Relaxed surfaces of CaRhO3 (Pnma)

Miller indices refer to the conventional cell with roughly a = 5.6 Å, b = 7.6 Å, c = 5.3 Å. A slab's termination, or an adsorbate's site, needn't be the most stable one. Unless it was free, the lattice is the bulk crystal's, which may come from another functional.

A (121) slab with OH added as an adsorbate (Ca16HO49Rh16, net moment 17 μB), relaxed in r2SCAN with the first 40 atoms held:
82
Lattice="7.6929 0 0 -0.401 10.8193 0 0 0 25.4685" pbc="T T F"
O 7.099 9.33 6.315
O 3.73 1.655 6.462
O -0.125 3.679 6.457
O 4.034 6.984 6.48
O 1.959 5.333 6.878
Ca 1.913 2.862 7.185
Ca 5.639 2.81 7.281
O 1.731 10.281 7.344
Rh 3.985 0.119 7.509
O 5.959 0.547 7.528
Rh 0.108 5.237 7.487
Ca 2.134 8.02 7.488
Rh -0.258 10.659 7.48
Rh 3.811 5.493 7.56
Ca 5.818 7.878 7.63
O 5.8 5.328 7.891
O 0.221 7.086 8.301
O 4.082 9.162 8.419
O 0.684 1.474 8.516
O 3.603 3.728 8.469
O 3.15 6.562 9.026
O 0.608 4.317 9.104
O 7.102 9.668 9.127
O 3.777 0.891 9.261
O 5.976 2.696 9.527
Ca 5.847 0.198 9.976
Ca 1.823 0.091 10.065
Rh 0.204 2.644 10.109
Rh 4.056 2.662 10.113
O 5.747 7.446 10.053
Rh -0.006 8.036 10.074
Rh 3.836 8.058 10.105
O 1.901 8.668 10.054
Ca 6.209 5.217 10.244
Ca 2.22 5.101 10.508
O 2.131 2.613 10.691
O 4.297 4.38 11.116
O 7.573 0.975 11.212
O 0.501 6.425 11.18
O 4.369 9.563 11.305
O 7.365 3.792 11.66
O 4.556 1.563 11.775
O 3.538 6.937 11.779
O -0.238 9.004 11.845
O 1.926 10.748 12.282
Ca 1.814 8.244 12.509
Ca 5.555 8.141 12.697
Rh 0.209 5.318 12.842
Ca 2.638 2.46 12.917
O 2.14 4.721 12.906
Rh 4.057 5.326 12.879
O 5.987 5.909 12.863
Rh 0.007 10.705 12.862
Rh 3.844 10.708 12.892
Ca 6.298 2.326 12.982
O 5.778 10.66 13.473
O 0.684 1.657 13.705
O 4.641 3.68 13.821
O 3.514 9.002 13.826
O 0.788 6.837 13.956
O 3.723 1.025 14.517
O -0.056 4.205 14.51
O 0.509 9.661 14.491
O 3.86 6.278 14.644
O 5.954 7.997 15.008
Ca 5.938 5.514 15.319
O 6.189 1.987 15.424
Rh 0.489 2.508 15.421
Rh 4.32 2.688 15.46
O 2.337 3.184 15.521
Ca 1.915 5.453 15.451
Rh 0.221 7.936 15.49
Rh 3.987 8.131 15.469
Ca 6.168 10.528 15.786
Ca 2.039 10.392 16.035
O 2.155 7.924 16.079
O 0.777 1.1 16.535
O 0.005 6.393 16.516
O 4.18 9.669 16.517
O 4.675 4.008 16.629
O -0.04 9.216 17.047
H -0.091 8.657 17.827

A (121) slab with O2H added as an adsorbate (Ca16HO50Rh16, net moment 17 μB), relaxed in r2SCAN with the first 40 atoms held:
83
Lattice="7.6929 0 0 -0.401 10.8193 0 0 0 25.4685" pbc="T T F"
O 7.099 9.33 6.315
O 3.73 1.655 6.462
O -0.125 3.679 6.457
O 4.034 6.984 6.48
O 1.959 5.333 6.878
Ca 1.913 2.862 7.185
Ca 5.639 2.81 7.281
O 1.731 10.281 7.344
Rh 3.985 0.119 7.509
O 5.959 0.547 7.528
Rh 0.108 5.237 7.487
Ca 2.134 8.02 7.488
Rh -0.258 10.659 7.48
Rh 3.811 5.493 7.56
Ca 5.818 7.878 7.63
O 5.8 5.328 7.891
O 0.221 7.086 8.301
O 4.082 9.162 8.419
O 0.684 1.474 8.516
O 3.603 3.728 8.469
O 3.15 6.562 9.026
O 0.608 4.317 9.104
O 7.102 9.668 9.127
O 3.777 0.891 9.261
O 5.976 2.696 9.527
Ca 5.847 0.198 9.976
Ca 1.823 0.091 10.065
Rh 0.204 2.644 10.109
Rh 4.056 2.662 10.113
O 5.747 7.446 10.053
Rh -0.006 8.036 10.074
Rh 3.836 8.058 10.105
O 1.901 8.668 10.054
Ca 6.209 5.217 10.244
Ca 2.22 5.101 10.508
O 2.131 2.613 10.691
O 4.297 4.38 11.116
O 7.573 0.975 11.212
O 0.501 6.425 11.18
O 4.369 9.563 11.305
O 7.366 3.798 11.658
O 4.562 1.564 11.767
O 3.539 6.946 11.782
O -0.241 9.001 11.844
O 1.926 10.747 12.282
Ca 1.809 8.243 12.522
Ca 5.551 8.15 12.716
Rh 0.208 5.327 12.843
Ca 2.64 2.47 12.911
O 2.141 4.731 12.911
Rh 4.06 5.334 12.876
O 5.987 5.918 12.854
Rh 0.008 10.7 12.861
Rh 3.849 10.712 12.882
Ca 6.302 2.329 12.978
O 5.778 10.658 13.466
O 0.688 1.653 13.699
O 4.652 3.696 13.819
O 3.478 9.03 13.864
O 0.771 6.855 13.964
O 3.75 1.058 14.486
O -0.052 4.201 14.494
O 0.487 9.658 14.511
O 3.862 6.288 14.641
O 5.938 7.998 15.024
Ca 5.938 5.513 15.309
O 6.194 2.001 15.423
Rh 0.486 2.507 15.417
Ca 1.919 5.444 15.425
Rh 4.326 2.711 15.461
O 2.339 3.176 15.523
Rh 0.203 7.927 15.544
Rh 3.978 8.131 15.492
Ca 6.166 10.55 15.765
Ca 2.106 10.468 15.915
O 2.147 7.905 16.114
O 0.771 1.069 16.498
O 0.025 6.334 16.492
O 4.186 9.674 16.52
O 4.675 4.026 16.632
O -0.25 9.045 17.122
O 0.897 9.476 17.884
H 1.322 8.625 18.082

A (121) slab with O2H added as an adsorbate (Ca16HO50Rh16, net moment 17 μB), relaxed in r2SCAN with the first 40 atoms held:
83
Lattice="7.6929 0 0 -0.401 10.8193 0 0 0 25.4685" pbc="T T F"
O 7.099 9.33 6.315
O 3.73 1.655 6.462
O -0.125 3.679 6.457
O 4.034 6.984 6.48
O 1.959 5.333 6.878
Ca 1.913 2.862 7.185
Ca 5.639 2.81 7.281
O 1.731 10.281 7.344
Rh 3.985 0.119 7.509
O 5.959 0.547 7.528
Rh 0.108 5.237 7.487
Ca 2.134 8.02 7.488
Rh -0.258 10.659 7.48
Rh 3.811 5.493 7.56
Ca 5.818 7.878 7.63
O 5.8 5.328 7.891
O 0.221 7.086 8.301
O 4.082 9.162 8.419
O 0.684 1.474 8.516
O 3.603 3.728 8.469
O 3.15 6.562 9.026
O 0.608 4.317 9.104
O 7.102 9.668 9.127
O 3.777 0.891 9.261
O 5.976 2.696 9.527
Ca 5.847 0.198 9.976
Ca 1.823 0.091 10.065
Rh 0.204 2.644 10.109
Rh 4.056 2.662 10.113
O 5.747 7.446 10.053
Rh -0.006 8.036 10.074
Rh 3.836 8.058 10.105
O 1.901 8.668 10.054
Ca 6.209 5.217 10.244
Ca 2.22 5.101 10.508
O 2.131 2.613 10.691
O 4.297 4.38 11.116
O 7.573 0.975 11.212
O 0.501 6.425 11.18
O 4.369 9.563 11.305
O 7.37 3.801 11.656
O 4.564 1.566 11.765
O 3.54 6.946 11.783
O -0.243 8.994 11.856
O 1.918 10.745 12.282
Ca 1.802 8.223 12.515
Ca 5.545 8.151 12.721
Rh 0.214 5.319 12.843
Ca 2.64 2.469 12.912
O 2.147 4.726 12.911
Rh 4.061 5.335 12.877
O 5.99 5.919 12.856
Rh 0 10.707 12.859
Rh 3.841 10.715 12.879
Ca 6.298 2.339 12.983
O 5.77 10.663 13.463
O 0.681 1.671 13.698
O 4.649 3.699 13.819
O 3.458 9.041 13.861
O 0.773 6.827 13.977
O 3.748 1.065 14.486
O -0.04 4.214 14.509
O 0.473 9.737 14.544
O 3.863 6.291 14.642
O 5.938 7.984 15.05
Ca 5.952 5.53 15.291
O 6.203 2.013 15.421
Rh 0.494 2.495 15.428
Ca 1.927 5.443 15.426
Rh 4.327 2.724 15.469
O 2.345 3.175 15.545
Rh 0.22 7.996 15.501
Rh 3.973 8.148 15.482
Ca 6.152 10.585 15.756
Ca 2.129 10.489 15.909
O 2.143 7.952 16.095
O 0.788 1.061 16.535
O 4.198 9.701 16.505
O 4.692 4.048 16.626
O 0.022 6.285 16.627
O -0.124 9.119 17.13
H 0.02 6.668 17.519
O -0.152 8.501 18.271
